Relaxed surfaces of BaSrTi2O6 (P4/mmm)

Miller indices refer to the conventional cell with roughly a = 4.0 Å, c = 8.0 Å. A slab's termination, or an adsorbate's site, needn't be the most stable one. Unless it was free, the lattice is the bulk crystal's, which may come from another functional.

A (101) slab with H added as an adsorbate (6 Ba, 1 H, 36 O, 6 Sr and 12 Ti atoms), relaxed in RPBE with the first 42 atoms held:
61
Lattice="8.0282 0 0 0 8.9746 0 0 0 26.5706" pbc="T T F"
O 6.661 6.792 6.094
Ba 7.813 0.108 6.566
O 1.038 5.239 6.759
O 3.97 5.887 7.221
Ti 5.741 6.494 7.516
O 1.916 1.938 7.628
O 6.115 1.94 7.648
Ti 2.152 6.206 7.636
O 1.722 7.977 8.105
Sr 4.013 3.372 8.339
Sr 0.016 3.577 8.413
O 5.988 8.104 8.403
O 6.186 5.297 8.984
Ti 1.912 1.027 9.169
Ti 5.908 1.015 9.233
O 0.022 0.89 9.329
O 4.013 0.952 9.337
O 2.034 5.36 9.319
O 2.007 2.692 10.24
O 6.021 2.692 10.24
Ba 0 7.179 10.24
Ba 4.014 7.179 10.24
O 0 4.432 11.11
O 4.014 4.432 11.11
Ti 2.007 4.452 11.12
Ti 6.021 4.452 11.12
O 2.007 0.054 11.165
O 6.021 0.054 11.165
Sr 0 1.794 12.035
Sr 4.014 1.794 12.035
O 2.007 6.281 12.035
O 6.021 6.281 12.035
O 2.007 3.534 12.906
O 6.021 3.534 12.906
O 0 8.131 12.96
Ti 2.007 8.111 12.95
O 4.014 8.131 12.96
Ti 6.021 8.111 12.95
O 2.007 0.896 13.83
O 6.021 0.896 13.83
Ba 0 5.384 13.83
Ba 4.014 5.384 13.83
O 8.006 2.646 14.714
O 4.021 2.753 14.743
Ti 6.023 2.504 14.795
Ti 1.969 2.587 14.771
O 6.03 7.297 14.917
O 2.169 7.286 15.174
Sr 4.022 0.104 15.551
Sr 0.078 0.268 15.703
O 1.938 4.499 15.722
O 5.752 4.772 16.121
O 2.124 1.667 16.409
O 5.916 1.69 16.421
Ti 6.19 6.444 16.535
Ti 1.754 6.1 16.573
O 7.99 6.687 16.954
Ba 3.853 3.382 17.435
O 4.992 7.409 17.6
O 2.878 5.929 17.916
H 4.167 6.89 17.886

A (101) slab with H added as an adsorbate (6 Ba, 1 H, 36 O, 6 Sr and 12 Ti atoms), relaxed in RPBE with the first 42 atoms held:
61
Lattice="8.0282 0 0 0 8.9746 0 0 0 26.5706" pbc="T T F"
O 6.661 6.792 6.094
Ba 7.813 0.108 6.566
O 1.038 5.239 6.759
O 3.97 5.887 7.221
Ti 5.741 6.494 7.516
O 1.916 1.938 7.628
O 6.115 1.94 7.648
Ti 2.152 6.206 7.636
O 1.722 7.977 8.105
Sr 4.013 3.372 8.339
Sr 0.016 3.577 8.413
O 5.988 8.104 8.403
O 6.186 5.297 8.984
Ti 1.912 1.027 9.169
Ti 5.908 1.015 9.233
O 0.022 0.89 9.329
O 4.013 0.952 9.337
O 2.034 5.36 9.319
O 2.007 2.692 10.24
O 6.021 2.692 10.24
Ba 0 7.179 10.24
Ba 4.014 7.179 10.24
O 0 4.432 11.11
O 4.014 4.432 11.11
Ti 2.007 4.452 11.12
Ti 6.021 4.452 11.12
O 2.007 0.054 11.165
O 6.021 0.054 11.165
Sr 0 1.794 12.035
Sr 4.014 1.794 12.035
O 2.007 6.281 12.035
O 6.021 6.281 12.035
O 2.007 3.534 12.906
O 6.021 3.534 12.906
O 0 8.131 12.96
Ti 2.007 8.111 12.95
O 4.014 8.131 12.96
Ti 6.021 8.111 12.95
O 2.007 0.896 13.83
O 6.021 0.896 13.83
Ba 0 5.384 13.83
Ba 4.014 5.384 13.83
O 8.008 2.648 14.72
O 4.007 2.741 14.733
Ti 6.026 2.528 14.787
Ti 1.986 2.562 14.773
O 6.055 7.276 14.855
O 2.164 7.283 15.213
Sr 4.078 0.062 15.576
Sr 0.046 0.279 15.711
O 1.948 4.538 15.785
O 5.71 4.712 16.054
O 2.132 1.662 16.414
O 5.908 1.696 16.421
Ti 6.164 6.419 16.499
Ti 1.744 6.137 16.584
O 8.016 6.663 16.939
Ba 3.935 3.323 17.418
O 4.987 7.321 17.447
H 3.714 6.553 17.986
O 2.867 5.988 18.073

A (101) slab (6 Ba, 36 O, 6 Sr and 12 Ti atoms), relaxed in RPBE with the first 42 atoms held:
60
Lattice="8.0282 0 0 0 8.9746 0 0 0 26.5706" pbc="T T F"
O 6.661 6.792 6.094
Ba 7.813 0.108 6.566
O 1.038 5.239 6.759
O 3.97 5.887 7.221
Ti 5.741 6.494 7.516
O 1.916 1.938 7.628
O 6.115 1.94 7.648
Ti 2.152 6.206 7.636
O 1.722 7.977 8.105
Sr 4.013 3.372 8.339
Sr 0.016 3.577 8.413
O 5.988 8.104 8.403
O 6.186 5.297 8.984
Ti 1.912 1.027 9.169
Ti 5.908 1.015 9.233
O 0.022 0.89 9.329
O 4.013 0.952 9.337
O 2.034 5.36 9.319
O 2.007 2.692 10.24
O 6.021 2.692 10.24
Ba 0 7.179 10.24
Ba 4.014 7.179 10.24
O 0 4.432 11.11
O 4.014 4.432 11.11
Ti 2.007 4.452 11.12
Ti 6.021 4.452 11.12
O 2.007 0.054 11.165
O 6.021 0.054 11.165
Sr 0 1.794 12.035
Sr 4.014 1.794 12.035
O 2.007 6.281 12.035
O 6.021 6.281 12.035
O 2.007 3.534 12.906
O 6.021 3.534 12.906
O 0 8.131 12.96
Ti 2.007 8.111 12.95
O 4.014 8.131 12.96
Ti 6.021 8.111 12.95
O 2.007 0.896 13.83
O 6.021 0.896 13.83
Ba 0 5.384 13.83
Ba 4.014 5.384 13.83
O 8.024 2.634 14.733
O 4.035 2.7 14.742
Ti 1.894 2.574 14.839
O 6.053 7.207 14.753
Ti 5.927 2.56 14.899
O 2.172 7.265 15.091
Sr 4.029 0.011 15.66
Sr 8.027 0.217 15.733
O 1.97 4.458 15.669
O 5.739 4.59 15.965
O 2.102 1.648 16.424
O 5.928 1.652 16.442
Ti 6.167 6.36 16.436
Ti 1.727 6.068 16.558
O 7.984 6.678 16.856
O 5.052 7.327 17.312
Ba 3.804 3.48 17.504
O 2.651 5.767 17.977
